Relaxed structures: amorphous SiO2/HfO2 with an oxide layer of 75% Ag and 25% Li

Each slab has the added oxide between SiO2 below and HfO2 above. Learned potentials melted, quenched and relaxed it. DFT then relaxed only its middle, for up to 12 steps.

A slab (Ag6Hf24Li2O100Si24), relaxed in r2SCAN:
156
Lattice="10.5 0 0 0 10.5 0 0 0 28" pbc="T T F"
O 6.974 1.133 5.071
O 1.548 0.157 5.296
O 4.211 0.313 5.252
O 9.504 0.503 5.261
O 8.792 3.213 5.261
Si 8.408 1.641 5.66
O 10.424 8.464 5.789
Si 5.689 0.572 5.922
O 9.564 5.928 5.909
Si 2.854 0.858 5.968
O 3.076 2.492 6.043
Si 0.152 10.073 5.955
Si 8.686 4.574 6.206
O 7.142 5.053 6.188
O 6.045 9.573 6.416
Si 9.586 7.378 6.686
O 4.683 4.481 6.805
O 8.088 7.968 6.786
O 5.433 1.809 6.959
Si 4.251 2.934 7.104
O 8.391 1.663 7.295
Si 5.97 5.375 7.252
O 5.741 6.997 7.331
Si 6.633 8.383 7.329
O 2.651 0.529 7.578
O 0.504 2.255 7.633
O 0.215 10.229 7.59
O 9.149 4.119 7.7
Si 9.465 2.589 8.097
Si 1.196 0.878 8.212
O 10.138 7.206 8.22
O 3.826 2.789 8.644
O 6.43 4.784 8.688
O 6.766 9.087 8.771
O 5.088 0.603 9.733
O 9.343 2.158 9.678
Ag 2.604 8.716 9.723
O 1.429 0.994 9.759
Si 10.22 7.602 9.776
O 4.599 8.505 9.89
Si 5.734 9.616 9.893
Si 4.48 2.083 9.982
O 0.628 8.867 10.152
Si 6.15 4.552 10.312
O 8.739 8.03 10.303
O 1.296 3.711 10.376
O 0.368 6.259 10.41
O 5.719 2.99 10.475
Si 1.666 2.193 10.824
O 4.917 5.403 11.02
O 3.265 2.071 11.096
O 7.558 4.786 11.105
Si 9.445 1.586 11.225
O 6.651 9.536 11.243
Si 0.904 5.028 11.269
O 9.034 0.025 11.372
Si 8.215 9.105 11.395
O 0.475 1.764 11.858
O 2.302 5.44 12.003
Ag 4.121 8.25 11.992
O 8.492 2.546 12.103
O 10.115 4.658 12.221
Ag 1.3 9.363 12.162
Si 8.527 4.175 12.291
Si 3.921 5.332 12.373
O 8.361 8.246 12.761
O 4.231 3.974 13.173
O 4.191 6.628 13.383
O 8.01 4.562 13.754
Ag 6.212 3.125 14.154
O 1.831 9.717 14.162
Ag 6.231 6.025 14.3
Li 2.884 7.942 14.443
Si 8.357 8.457 14.363
O 7.036 9.407 14.619
O 9.713 9.238 14.705
Li 9.349 5.389 14.837
O 5.427 1.158 15.168
Ag 3.786 4.418 15.168
O 8.305 7.058 15.184
Si 0.75 9.185 15.224
Si 6.821 0.351 15.307
O 8.159 1.255 15.266
O 1.273 7.621 15.436
O 0.627 10.141 16.604
O 10.142 5.35 16.823
O 6.715 0.125 16.968
O 3.201 2.709 17.045
O 3.271 5.457 16.971
O 6.627 5.458 17.015
O 3.28 0.219 17.065
O 10.302 2.442 17.113
O 3.355 7.941 17.136
O 6.714 2.703 17.167
O 6.656 7.947 17.19
Hf 4.931 1.432 17.302
Hf 8.444 1.598 17.252
Hf 1.463 6.742 17.278
Hf 8.416 6.697 17.345
O 10.138 7.818 17.334
Hf 1.611 1.364 17.433
Hf 4.984 6.679 17.529
Hf 10.226 4.081 18.498
O 8.696 10.491 18.455
Hf 3.2 4.086 18.599
Hf 6.711 4.117 18.606
Hf 6.787 9.324 18.613
Hf 10.339 9.301 18.618
Hf 3.297 9.354 18.596
O 1.435 5.22 18.719
O 5.06 0.01 18.802
O 8.488 5.242 18.779
O 1.497 0.046 18.946
O 4.936 5.263 18.937
O 1.526 2.718 19.038
O 4.929 2.73 19.007
O 8.492 2.757 19.021
O 1.556 7.97 18.993
O 5.005 7.995 19.105
O 8.418 7.997 19.083
O 3.236 3.884 20.723
O 6.748 3.882 20.725
O 10.244 3.883 20.726
O 3.24 9.131 20.718
O 6.748 9.131 20.719
O 10.243 9.132 20.718
O 3.239 1.355 20.917
O 6.744 1.354 20.915
O 10.241 1.355 20.92
O 3.242 6.603 20.918
O 6.74 6.602 20.914
O 10.24 6.603 20.918
Hf 1.49 2.47 21.209
Hf 4.991 2.468 21.202
Hf 8.493 2.472 21.207
Hf 1.49 7.718 21.2
Hf 4.992 7.718 21.202
Hf 8.491 7.72 21.2
Hf 3.24 5.132 22.309
Hf 6.741 5.134 22.308
Hf 10.24 5.133 22.311
Hf 3.24 10.379 22.304
Hf 6.743 10.383 22.304
Hf 10.241 10.38 22.306
O 1.49 1.026 22.735
O 4.992 1.027 22.727
O 8.49 1.029 22.734
O 1.493 3.836 22.685
O 4.988 3.837 22.673
O 8.496 3.837 22.684
O 1.489 6.279 22.732
O 4.992 6.28 22.735
O 8.487 6.281 22.732
O 1.493 9.083 22.674
O 4.992 9.086 22.673
O 8.494 9.086 22.676

A slab (Ag6Hf24Li2O100Si24), relaxed in r2SCAN:
156
Lattice="10.5 0 0 0 10.5 0 0 0 28" pbc="T T F"
O 3.003 5.303 5.104
O 2.218 7.992 5.138
O 0.328 6.162 5.337
O 0.389 10.054 5.374
Si 1.937 6.441 5.642
O 3.007 0.001 5.667
O 3.948 2.685 5.658
O 8.006 0.011 5.795
O 5.602 4.932 5.884
O 9.13 8.247 5.863
Si 1.809 9.397 5.9
Si 4.059 4.326 5.95
O 8.254 5.712 6.102
Si 9.542 6.713 6.215
Si 9.46 9.825 6.158
Si 3.913 1.186 6.377
O 5.473 0.71 6.533
Si 6.841 5.403 6.882
Si 6.946 0.243 7.039
O 2.064 6.485 7.267
O 3.537 4.511 7.431
O 1.465 8.93 7.462
O 9.767 10.467 7.648
O 6.519 6.773 7.705
O 10.076 6.903 7.742
O 3.166 1.264 7.822
O 7.048 4.171 7.937
O 6.835 9.361 7.909
O 7.665 1.368 7.99
Si 1.074 7.456 8.103
Si 9.141 1.09 8.664
Si 2.58 4.842 8.65
O 0.94 4.736 8.783
Si 6.793 7.977 8.764
O 10.055 2.446 8.9
O 5.042 2.823 9.035
Si 3.692 1.947 9.252
O 2.447 3.15 9.328
Si 6.285 3.853 9.339
Si 0.719 3.307 9.572
O 3.307 5.864 9.619
O 5.357 7.812 9.571
O 1.159 7.48 9.688
O 8.011 7.834 9.767
O 5.715 5.208 10.021
O 9.07 0.443 10.121
Si 4.726 6.468 10.237
O 7.406 3.223 10.287
O 3.663 1.124 10.593
O 0.604 3.139 11.148
Si 0.578 7.086 11.168
O 0.059 5.583 11.252
Si 8.212 7.941 11.423
O 9.842 7.996 11.549
Si 8.752 0.292 11.724
O 4.316 6.911 11.709
O 7.787 9.469 11.845
Si 7.485 3.055 11.903
Si 10.387 4.268 12.13
Ag 5.372 0.107 12.221
O 7.73 1.478 12.15
O 7.45 6.812 12.169
O 1.758 7.289 12.164
Ag 1.701 0.01 12.438
Ag 3.581 2.445 12.37
O 8.858 3.846 12.372
O 10.052 0.286 12.61
O 6.165 3.575 12.592
Si 3.242 7.666 12.678
O 3.266 9.27 12.909
O 0.616 4.374 13.514
O 3.255 3.795 13.953
Ag 7.094 6.124 14.001
O 3.52 7.151 14.136
O 5.509 9.678 14.329
Li 9.665 0.376 14.499
Si 1.768 3.797 14.598
Ag 6.024 3.287 14.68
Ag 8.734 3.988 14.939
Li 3.655 5.445 14.904
O 7.891 0.405 14.989
O 1.164 2.336 14.967
Hf 3.636 8.991 15.089
Si 6.759 9.808 15.338
O 1.878 5.003 15.734
O 6.842 5.489 16.03
O 7.211 8.425 16.08
O 3.009 0.183 16.151
O 2.202 8.059 16.308
O 9.996 0.235 16.547
O 6.198 2.629 16.649
O 9.735 5.417 16.579
O 4.68 8.643 16.641
O 6.213 0.141 16.718
O 9.636 2.703 16.652
Hf 1.129 1.478 16.843
O 9.849 7.893 16.757
O 2.936 2.625 16.872
Hf 0.94 6.569 16.892
Hf 8.113 6.664 16.923
Hf 8.15 1.259 16.995
Hf 4.519 1.348 17.163
O 4.464 5.058 17.91
Hf 6.214 4.101 18.125
Hf 2.956 8.995 18.105
Hf 10.039 9.347 18.135
Hf 9.727 4.003 18.203
Hf 6.12 9.012 18.159
O 1.33 10.356 18.204
Hf 2.841 4.036 18.272
O 1.11 5.144 18.338
O 7.965 5.121 18.346
O 8.177 10.274 18.303
O 4.439 10.433 18.533
O 0.933 2.59 18.569
O 8.008 2.58 18.626
O 7.732 7.714 18.596
O 1.126 7.8 18.626
O 4.614 2.637 18.723
O 4.539 7.803 18.778
O 2.774 3.729 20.311
O 6.271 3.729 20.308
O 9.773 3.731 20.308
O 2.775 8.976 20.295
O 6.278 8.98 20.294
O 9.781 8.977 20.292
O 2.776 1.202 20.499
O 6.275 1.203 20.502
O 9.778 1.203 20.496
O 2.778 6.447 20.494
O 9.777 6.449 20.492
O 6.276 6.45 20.486
Hf 1.026 2.318 20.79
Hf 4.525 2.319 20.794
Hf 8.027 2.319 20.791
Hf 1.028 7.564 20.774
Hf 4.527 7.566 20.773
Hf 8.027 7.567 20.772
Hf 2.777 4.982 21.893
Hf 6.276 4.985 21.888
Hf 9.775 4.983 21.89
Hf 2.776 10.225 21.882
Hf 6.277 10.227 21.884
Hf 9.778 10.226 21.88
O 4.53 8.934 22.246
O 8.029 8.934 22.246
O 1.026 0.871 22.312
O 4.523 0.874 22.317
O 8.029 0.875 22.312
O 1.022 3.684 22.265
O 4.528 3.687 22.268
O 8.024 3.689 22.264
O 1.027 6.127 22.308
O 4.528 6.131 22.308
O 8.023 6.133 22.306
O 1.026 8.928 22.25

A slab (Ag6Hf24Li2O100Si24), relaxed in r2SCAN:
156
Lattice="10.5 0 0 0 10.5 0 0 0 28" pbc="T T F"
O 5.545 3.432 5.225
O 0.218 3.483 5.22
O 7.656 1.917 5.294
O 2.867 2.865 5.259
O 0.972 0.906 5.357
O 0.403 8.743 5.414
O 8.999 10.304 5.414
O 10.279 6.094 5.531
O 8.203 4.44 5.63
Si 1.363 2.436 5.747
Si 7.058 3.302 5.842
O 2.228 7.192 5.943
Si 0.024 10.211 5.935
Si 9.795 4.607 5.981
Si 4.264 2.882 6.105
Si 7.805 0.562 6.159
Si 0.621 7.326 6.154
O 6.435 10.212 6.155
O 4.045 9.175 6.404
O 4.459 1.349 6.633
Si 5.028 10.358 6.937
Si 3.308 7.849 6.952
O 4.31 6.599 7.242
O 1.403 2.57 7.369
O 6.815 3.069 7.413
O 4.238 3.925 7.362
O 10.083 4.404 7.592
O 0.079 10.281 7.573
O 8.265 0.832 7.704
O 0.199 7.421 7.739
O 2.075 5.135 7.774
Si 3.682 5.298 7.996
Si 1.043 3.939 8.169
O 2.537 8.238 8.341
O 5.268 10.115 8.516
Si 9.358 0.05 8.625
Si 1.132 7.741 8.997
Si 6.817 3.152 9.086
O 8.643 9.286 9.319
O 6.039 4.502 9.569
O 3.694 5.375 9.598
O 10.012 1.128 9.656
O 6.058 1.832 9.666
O 0.908 3.541 9.691
O 8.229 3.369 9.939
O 0.935 6.408 9.931
O 0.721 8.989 9.93
Si 5.562 0.301 9.98
Si 0.516 2.147 10.416
Si 4.965 5.219 10.544
O 4.185 0.193 10.835
O 1.912 1.492 10.807
Si 8.169 9.223 10.882
O 6.77 10.063 10.859
O 5.295 6.698 11.203
O 8.013 7.707 11.433
Si 8.796 3.61 11.465
Si 0.535 6.102 11.468
Si 0.497 9.111 11.53
O 9.342 5.382 11.582
Si 2.866 0.565 11.739
O 10.171 2.752 11.667
O 9.499 9.796 11.711
O 4.784 4.548 12.039
O 0.403 7.597 12.116
O 1.811 9.832 12.13
O 1.527 5.204 12.244
Si 8.319 6.509 12.494
O 7.879 3.238 12.683
Si 5.374 5.968 12.7
O 6.969 5.778 12.926
O 3.322 1.276 13.076
Ag 8.686 1.314 13.518
Ag 1.892 3.975 13.781
O 9.126 6.795 13.809
O 4.681 6.565 14.003
Ag 2.307 6.744 14.346
O 8.915 9.909 14.563
O 5.614 0.4 14.91
Hf 3.769 1.153 15.04
Ag 7.648 3.487 15.048
O 2.553 2.908 15.33
Hf 9.298 8.118 15.309
O 7.032 8.18 15.443
O 0.862 8.046 15.474
Ag 0.294 0.72 15.602
O 2.537 10.3 15.628
Ag 10.427 3.897 15.852
Hf 7.159 10.268 15.933
Hf 5.546 6.869 15.971
O 6.763 5.243 16.114
O 8.077 1.56 16.27
O 4.025 5.603 16.64
O 4.409 2.17 16.748
O 4.313 8.476 16.685
O 9.297 5.799 16.89
Hf 2.205 8.708 16.878
Hf 3.179 3.919 17.032
O 8.861 9.068 17.016
O 0.037 2.183 17.341
O 6.356 0.046 17.802
O 1.478 4.569 17.75
Hf 7.573 5.343 17.912
O 6.247 6.953 18.017
O 1.189 10.015 17.966
Hf 8.764 2.102 18.086
O 0.972 7.478 18.093
O 6.857 3.23 18.204
Hf 5.278 1.915 18.497
Hf 0.092 5.721 18.512
Hf 5.119 8.92 18.561
Hf 10.049 8.999 18.575
Li 4.562 5.898 18.726
Li 1.027 1.324 18.753
O 3.985 3.571 18.888
O 9.118 4.089 18.916
O 4.084 0.203 18.992
O 9.134 0.352 19.033
O 9.058 7.169 19.07
O 3.758 7.566 19.056
O 5.152 2.051 20.643
O 10.403 2.052 20.645
O 5.154 5.553 20.645
O 10.405 5.553 20.646
O 5.154 9.051 20.645
O 10.404 9.051 20.644
O 2.625 2.05 20.839
O 7.876 2.049 20.838
O 2.625 5.548 20.84
O 7.876 5.548 20.84
O 2.626 9.047 20.84
O 7.875 9.049 20.84
Hf 3.739 0.299 21.127
Hf 8.989 0.299 21.127
Hf 3.739 3.798 21.128
Hf 8.991 3.798 21.128
Hf 3.74 7.298 21.129
Hf 8.99 7.3 21.128
Hf 1.153 2.047 22.228
Hf 6.403 2.047 22.228
Hf 1.153 5.547 22.231
Hf 6.404 5.547 22.23
Hf 1.154 9.046 22.23
Hf 6.404 9.047 22.228
O 5.107 0.302 22.601
O 10.358 0.301 22.602
O 5.108 3.801 22.6
O 10.357 3.801 22.602
O 5.107 7.301 22.604
O 10.357 7.303 22.604
O 2.299 0.297 22.65
O 7.549 0.297 22.651
O 2.299 3.797 22.654
O 7.549 3.797 22.653
O 2.298 7.295 22.653
O 7.548 7.296 22.652

A slab (Ag6Hf24Li2O100Si24), relaxed in r2SCAN:
156
Lattice="10.5 0 0 0 10.5 0 0 0 28" pbc="T T F"
O 1.528 5.65 5.234
O 10.086 7.745 5.333
O 2.357 2.89 5.435
O 7.409 8.107 5.421
O 4.692 8.739 5.374
O 2.846 0.21 5.482
O 0.362 1.265 5.509
O 3.949 4.829 5.858
Si 0.961 7.053 5.915
O 2.122 8.178 5.853
O 8.904 10.155 5.902
Si 1.901 1.433 5.997
Si 2.369 4.428 5.988
O 8.444 2.309 6.134
O 6.804 4.389 6.147
Si 8.849 8.543 6.054
Si 3.306 9.261 6.081
Si 5.981 8.136 6.185
Si 9.491 1.085 6.354
Si 5.364 5.053 6.628
O 5.612 6.641 6.668
Si 8.04 3.655 6.957
O 9.398 4.539 7.209
O 1.598 4.3 7.444
O 0.579 6.617 7.432
O 6.166 9.104 7.492
O 1.927 1.31 7.629
O 8.875 8.168 7.628
O 3.611 9.394 7.68
O 9.86 1.13 7.941
Si 0.256 5.11 7.947
O 5.057 4.369 8.059
O 7.438 3.297 8.435
Si 4.966 9.235 8.571
Si 0.757 1.27 8.746
Si 6.303 4.237 9.142
Si 9.088 8.958 9.071
O 0.094 9.62 9.219
O 5.385 0.15 9.258
O 7.06 5.65 9.38
O 7.965 10.076 9.437
O 0.046 5.064 9.521
O 4.885 8.11 9.707
Ag 2.001 8.672 9.724
O 8.62 7.76 10.066
O 1.053 1.788 10.166
Si 6.652 0.019 10.29
O 5.751 3.639 10.51
Si 7.64 6.588 10.573
O 7.104 1.421 10.955
Si 10.309 5.465 11.073
Li 2.873 2.244 11.162
O 8.762 5.784 11.434
O 0.945 6.6 11.406
O 4.562 1.514 11.543
Si 5.909 2.373 11.546
O 6.356 6.925 11.498
O 3.365 8.006 11.541
Si 5.172 8.122 11.535
O 6.097 9.513 11.459
Li 10.398 2.063 11.622
O 10.451 4.079 11.896
Si 2.301 6.988 12.28
O 3.144 5.636 12.486
O 2.851 3.013 12.85
Ag 3.994 0.101 13.011
O 6.415 2.926 12.974
O 5.041 8.133 13.312
O 10.355 2.196 13.542
Si 10.44 3.807 13.534
Si 2.754 4.444 13.527
O 1.702 7.653 13.629
Ag 6.491 4.924 13.692
O 1.22 4.696 13.983
Ag 8.048 2.118 14.332
Ag 1.932 1.586 14.392
Ag 4.718 2.335 14.476
O 9.386 4.431 14.582
Si 5.806 7.937 14.734
Si 1.508 8.823 14.705
O 0.073 9.568 14.736
O 2.795 9.841 14.69
O 3.587 4.652 14.868
O 6.941 9.106 14.96
O 6.38 6.481 15.068
O 4.841 8.422 16.149
O 1.665 8.378 16.301
O 1.361 3.247 16.407
O 8.358 0.483 16.537
O 8.14 3.24 16.473
O 5.044 3.268 16.508
Hf 10.053 4.487 16.527
O 4.869 0.564 16.575
O 1.266 5.756 16.649
Hf 10.149 10.069 16.65
O 1.43 0.547 16.703
O 8.431 5.779 16.742
Hf 6.561 9.96 16.697
Hf 3.043 4.59 16.797
Hf 3.187 9.883 16.835
Hf 6.588 4.646 16.911
O 4.786 5.726 16.933
O 9.918 8.426 17.698
O 6.761 8.42 17.946
Hf 1.355 2.075 18.098
Hf 4.897 2.063 18.122
Hf 8.316 2.055 18.107
Hf 1.372 7.168 18.054
Hf 4.883 7.272 18.087
O 10.058 3.222 18.178
Hf 8.415 7.119 18.177
O 3.129 3.19 18.289
O 3.21 8.47 18.262
O 3.167 0.68 18.538
O 6.618 0.707 18.519
O 10.103 0.698 18.515
O 6.616 3.28 18.476
O 2.994 5.965 18.564
O 6.642 5.97 18.594
O 10.166 6.044 18.645
O 1.366 1.871 20.235
O 4.867 1.87 20.237
O 8.369 1.873 20.237
O 1.369 7.12 20.235
O 4.868 7.12 20.232
O 8.367 7.122 20.234
O 1.372 4.594 20.431
O 4.87 4.593 20.432
O 8.37 4.595 20.43
O 1.374 9.845 20.433
O 4.87 9.844 20.433
O 8.37 9.846 20.431
Hf 3.123 0.459 20.722
Hf 6.62 0.459 20.722
Hf 10.122 0.459 20.72
Hf 3.121 5.708 20.719
Hf 6.62 5.709 20.718
Hf 10.121 5.709 20.717
Hf 1.37 3.122 21.82
Hf 4.87 3.123 21.822
Hf 8.371 3.123 21.82
Hf 1.371 8.372 21.819
Hf 4.87 8.371 21.819
Hf 8.369 8.373 21.819
O 3.118 1.831 22.192
O 6.62 1.83 22.192
O 10.12 1.827 22.192
O 3.121 4.272 22.249
O 6.621 4.271 22.246
O 10.12 4.268 22.242
O 3.122 7.08 22.189
O 6.618 7.079 22.189
O 10.119 7.077 22.189
O 6.62 9.52 22.247
O 10.121 9.517 22.243
O 3.121 9.521 22.251

A slab (Ag6Hf24Li2O100Si24), relaxed in r2SCAN:
156
Lattice="10.5 0 0 0 10.5 0 0 0 28" pbc="T T F"
O 2.196 9.582 5.182
O 3.457 1.497 5.321
O 4.907 9.695 5.341
O 2.229 6.995 5.467
O 3.56 4.339 5.564
O 10.252 8.343 5.697
Si 3.481 10.419 5.752
Si 1.383 8.343 5.901
O 7.583 8.795 5.952
Si 2.72 5.62 6.231
Si 3.714 2.834 6.251
Si 6.082 9.27 6.417
O 9.355 0.16 6.537
O 10.402 2.577 6.462
O 1.267 4.969 6.552
Si 9.071 9.065 6.608
O 5.261 2.635 6.771
O 6.335 0.138 7.232
Si 0.986 3.529 7.226
Si 9.438 1.567 7.318
O 2.467 2.821 7.348
O 5.471 8.047 7.281
O 3.37 10.364 7.393
O 7.912 2.169 7.471
O 3.667 6.087 7.477
O 1.453 8.596 7.507
Si 6.341 1.71 7.588
O 9.073 8.654 8.197
Si 4.519 7.212 8.29
Si 2.511 9.425 8.411
O 0.241 3.894 8.599
O 10.253 1.353 8.712
O 9.43 6.233 8.938
O 3.45 8.221 9.001
O 5.896 1.775 9.13
Si 9.055 7.683 9.437
Si 9.962 4.851 9.648
O 5.29 6.595 9.569
O 1.814 10.276 9.575
Si 0.697 0.93 9.945
O 7.553 7.732 9.968
O 8.633 4.108 10.227
O 1.511 2.228 10.394
O 10.05 8.226 10.58
Si 5.647 1.782 10.709
Si 6.357 6.996 10.726
O 0.443 5.278 10.829
O 4.08 2.013 11.002
O 10.346 0.28 11.17
O 6.077 0.325 11.349
O 6.505 2.984 11.339
Si 7.6 4.193 11.493
O 6.79 5.633 11.456
Si 2.623 2.541 11.568
Si 9.861 9.335 11.732
O 2.601 4.149 11.777
O 5.944 8.168 11.829
O 8.298 9.48 12.114
Li 3.016 10.434 12.061
Si 1.359 5.181 12.166
Si 6.683 9.604 12.24
O 1.924 6.728 12.404
O 2.277 1.554 12.772
O 8.308 3.991 12.89
O 0.248 8.819 13.002
O 2.894 9.057 13.245
Si 1.69 8.02 13.379
O 0.601 4.72 13.47
Ag 0.162 2.44 13.707
Ag 4.472 6.884 13.785
O 6.407 9.956 13.794
Ag 6.822 2.497 14.03
O 3.542 5.001 14.545
Ag 8.144 5.009 14.678
Ag 9.88 10.287 14.722
Ag 2.906 0.353 14.758
Li 1.621 5.402 14.796
O 1.544 7.472 14.921
O 8.783 1.773 14.983
O 4.815 2.508 15.047
Si 3.583 3.575 15.202
O 2.119 2.865 15.327
Si 6.669 9.334 15.293
O 5.541 8.14 15.429
O 8.153 8.703 15.498
O 6.37 0.049 16.411
O 7.859 5.763 16.596
Hf 8.92 2.265 16.821
O 0.201 1.096 16.881
O 3.804 3.745 16.901
Hf 1.633 7.852 16.902
O 3.348 9.028 16.881
O 10.431 8.962 16.872
O 3.391 1.197 17.013
O 7.027 3.141 17.009
O 10.44 3.635 16.961
Hf 5.265 2.126 17.128
Hf 8.779 7.527 17.21
Hf 1.671 2.378 17.267
Hf 4.911 7.67 17.277
O 0.233 6.444 17.356
O 3.086 6.49 17.518
O 6.886 8.167 17.668
O 8.546 0.752 18.186
Hf 7.147 4.812 18.327
O 5.441 5.96 18.277
Hf 3.72 4.881 18.543
Hf 10.294 4.895 18.537
Hf 6.95 10.01 18.462
Hf 10.458 10.244 18.459
Hf 3.386 10.295 18.516
O 5.321 0.795 18.658
O 1.784 3.882 18.831
O 1.688 0.961 18.865
O 5.248 3.494 18.929
O 8.76 3.535 18.933
O 8.66 6.113 18.867
O 1.672 8.851 18.876
O 8.863 8.861 18.946
O 4.955 8.818 18.954
O 3.475 4.741 20.611
O 6.978 4.743 20.61
O 10.476 4.742 20.609
O 3.472 9.989 20.591
O 6.975 9.99 20.593
O 10.476 9.991 20.591
O 3.48 2.217 20.8
O 6.979 2.219 20.801
O 10.478 2.219 20.8
O 3.477 7.465 20.794
O 6.977 7.464 20.793
O 10.476 7.464 20.792
Hf 1.729 3.333 21.096
Hf 5.228 3.333 21.096
Hf 8.728 3.335 21.096
Hf 1.727 8.582 21.076
Hf 5.228 8.581 21.076
Hf 8.727 8.58 21.076
Hf 3.478 0.743 22.179
Hf 6.979 0.744 22.18
Hf 10.478 0.744 22.179
Hf 3.477 6.001 22.19
Hf 6.976 6.001 22.19
Hf 10.477 6 22.189
O 1.728 9.956 22.544
O 5.226 9.956 22.543
O 8.73 9.954 22.544
O 1.728 1.894 22.615
O 5.23 1.894 22.618
O 8.728 1.893 22.618
O 1.725 4.709 22.564
O 5.227 4.709 22.564
O 8.726 4.709 22.565
O 1.726 7.15 22.609
O 5.227 7.151 22.611
O 8.726 7.15 22.611

A slab (Ag6Hf24Li2O100Si24), relaxed in r2SCAN:
156
Lattice="10.5 0 0 0 10.5 0 0 0 28" pbc="T T F"
O 2.8 1.732 5.093
O 3.78 4.45 5.186
O 2.109 9.531 5.325
O 5.702 6.305 5.441
O 2.849 6.98 5.518
Si 4.111 5.93 5.837
Si 3.501 2.99 5.875
O 8.087 7.658 5.911
Si 2.239 0.499 6.024
O 0.204 7.961 6.223
Si 1.842 8.138 6.167
O 8.111 5.045 6.314
Si 7.133 6.383 6.313
O 4.866 2.257 6.365
O 9.102 10.183 6.429
O 0.777 1.049 6.45
O 8.94 2.442 6.738
Si 9.228 8.556 6.681
Si 9.775 1.052 7.038
O 2.535 3.349 7.14
O 3.264 0.193 7.305
Si 8.142 3.76 7.339
O 4.159 5.885 7.461
O 6.579 3.515 7.617
O 2.259 8.384 7.736
Si 5.511 2.351 7.84
O 6.653 6.576 7.855
O 4.837 8.443 7.869
Si 3.508 9.333 8.199
Si 5.133 6.892 8.304
O 8.918 8.432 8.271
O 6.283 1.079 8.485
O 9.939 0.973 8.658
Si 2.794 3.078 8.709
O 8.663 4.085 8.85
O 4.367 2.756 8.908
O 1.882 1.767 9.228
O 2.277 4.391 9.463
O 3.554 9.816 9.707
Si 0.575 0.947 9.808
Si 9.303 9 9.776
O 4.953 6.72 9.87
Si 7.013 0.858 9.983
O 0.299 9.773 10.11
O 8.12 10.127 10.079
Si 7.868 4.004 10.305
O 7.585 2.351 10.461
O 6.376 4.66 10.671
O 9.423 7.642 10.708
O 5.788 0.333 10.905
Si 2.176 4.82 11.019
O 8.905 4.967 11.119
Si 5.238 5.765 11.145
O 0.98 5.91 11.111
Si 4.322 10.146 11.102
O 0.214 1.598 11.219
O 3.764 5.057 11.445
Si 9.882 6.222 11.471
O 3.406 0.781 11.803
O 1.917 3.504 11.914
O 4.306 8.762 11.891
Li 3.995 3.122 12.146
Si 0.732 2.502 12.51
O 5.605 6.605 12.452
Ag 0.668 9.344 12.488
O 9.81 6.47 13.039
O 10.057 3.294 13.165
Si 4.95 7.979 13.198
Si 3.163 1.015 13.439
O 1.593 1.481 13.451
O 4.224 2.202 13.749
O 6.119 8.904 13.762
O 3.453 10.173 14.217
Ag 8.969 1.932 14.257
O 3.803 7.547 14.254
Ag 6.193 0.684 14.374
O 0.611 8.223 14.414
Si 10.388 6.737 14.544
Ag 7.545 7.953 14.874
O 0.993 5.76 15.157
O 8.245 0.371 15.336
Li 9.999 9.818 15.346
Ag 3.717 3.439 15.375
Hf 2.53 8.753 15.387
O 9.085 6.704 15.547
O 1.313 10.306 15.715
Ag 4.874 5.815 16.774
O 6.359 1.924 17.023
O 3.533 9.578 17.001
O 2.926 4.409 17.055
O 10.045 4.396 17.11
O 6.83 4.736 17.069
O 2.314 7.4 17.098
O 2.984 1.639 17.238
O 10.019 1.719 17.196
Hf 1.282 5.583 17.17
O 9.771 9.713 17.213
O 6.424 9.845 17.229
Hf 8.147 0.665 17.333
Hf 8.52 5.72 17.376
Hf 1.144 0.605 17.498
Hf 4.799 0.721 17.562
O 10.399 6.795 18.079
O 7.975 7.441 18.304
O 4.849 7.383 18.517
Hf 6.454 3.396 18.616
Hf 3.198 8.458 18.636
Hf 9.998 3.141 18.723
Hf 3.039 3.221 18.744
Hf 9.792 8.532 18.734
O 8.166 2.163 18.812
Hf 6.419 8.584 18.754
O 1.254 2.076 19.03
O 4.794 2.072 19.014
O 1.274 9.588 18.998
O 1.342 4.65 19.117
O 4.747 4.537 19.189
O 8.341 4.677 19.174
O 4.691 9.901 19.208
O 8.177 9.881 19.204
O 3.001 3.452 20.824
O 6.501 3.45 20.826
O 10.001 3.453 20.828
O 3.002 8.7 20.825
O 6.501 8.701 20.826
O 10 8.702 20.824
O 3.001 0.728 21.021
O 6.502 0.728 21.023
O 10.001 0.729 21.022
O 3.001 5.978 21.023
O 6.503 5.978 21.022
O 10.002 5.98 21.019
Hf 1.251 4.866 21.31
Hf 4.751 4.866 21.31
Hf 8.252 4.865 21.31
Hf 1.25 10.116 21.307
Hf 4.751 10.115 21.309
Hf 8.25 10.117 21.309
Hf 3.002 2.201 22.408
Hf 6.501 2.203 22.41
Hf 10.002 2.201 22.41
Hf 3.002 7.452 22.41
Hf 6.503 7.45 22.409
Hf 10.002 7.451 22.408
O 1.25 1.055 22.833
O 4.751 1.055 22.834
O 8.252 1.057 22.835
O 1.254 3.496 22.782
O 4.747 3.496 22.783
O 8.248 3.497 22.784
O 1.25 6.305 22.834
O 4.752 6.305 22.834
O 8.254 6.305 22.835
O 1.249 8.746 22.78
O 4.751 8.746 22.783
O 8.25 8.746 22.782
